Relaxed structures: ZnPS3 on MoSeTe

In the stack, the two sheets are strained by up to about 3% to share a cell.

The stack (Mo13P8S24Se13Te13Zn8), relaxed in r2SCAN+rVV10:
79
Lattice="12.1162 0 0 -6.0581 10.493 0 0 0 24.3959" pbc="T T F"
Se 6.988 0.27 6.979
Se 3.727 1.079 6.977
Se 0.462 1.885 6.976
Se 9.317 2.691 6.978
Se 6.057 3.497 6.98
Se 2.795 4.305 6.979
Se -0.468 5.111 6.978
Se 8.388 5.918 6.977
Se 5.125 6.724 6.976
Se 1.863 7.532 6.978
Se -1.399 8.342 6.977
Se -4.661 9.149 6.974
Se 4.19 9.954 6.976
Mo 12.112 0 8.599
Mo 8.851 0.807 8.606
Mo 5.59 1.616 8.608
Mo 2.326 2.423 8.605
Mo -0.937 3.23 8.606
Mo 7.921 4.035 8.608
Mo 4.659 4.841 8.607
Mo 1.396 5.65 8.607
Mo -1.862 6.46 8.605
Mo 6.991 7.264 8.601
Mo 3.727 8.067 8.603
Mo 0.466 8.878 8.606
Mo -2.795 9.689 8.602
Te 6.987 0.267 10.486
Te 3.722 1.081 10.485
Te 0.457 1.882 10.48
Te 9.316 2.688 10.488
Te 6.058 3.498 10.491
Te 2.793 4.305 10.487
Te -0.468 5.114 10.49
Te 8.393 5.923 10.482
Te 5.131 6.724 10.481
Te 1.865 7.53 10.489
Te -1.398 8.346 10.486
Te -4.661 9.151 10.472
Te 4.192 9.948 10.479
S 4.395 0.168 14.213
S 10.454 0.181 14.219
S 1.312 1.88 14.219
S 7.359 1.882 14.208
S -1.727 3.708 14.211
S 4.331 3.712 14.208
S 1.364 5.42 14.203
S 7.418 5.413 14.217
S -1.731 7.122 14.203
S 4.322 7.135 14.218
S -4.76 8.95 14.228
S 1.299 8.956 14.204
P 0.316 0.174 14.712
P 6.373 0.171 14.704
P -2.716 5.416 14.705
P 3.341 5.419 14.704
Zn 3.348 1.905 15.794
Zn 9.407 1.907 15.794
Zn 0.325 3.681 15.788
Zn 6.384 3.681 15.786
Zn 0.321 7.151 15.792
Zn 6.377 7.152 15.796
Zn -2.704 8.927 15.789
Zn 3.353 8.925 15.789
P 0.312 0.174 16.896
P 6.37 0.173 16.89
P -2.718 5.418 16.891
P 3.34 5.419 16.891
S 2.287 0.17 17.383
S 8.345 0.17 17.38
S -0.674 1.885 17.38
S 5.383 1.883 17.377
S 2.354 3.708 17.378
S 8.413 3.707 17.38
S -0.743 5.418 17.379
S 5.314 5.418 17.38
S -3.703 7.129 17.378
S 2.352 7.129 17.379
S -0.674 8.954 17.378
S 5.382 8.956 17.38
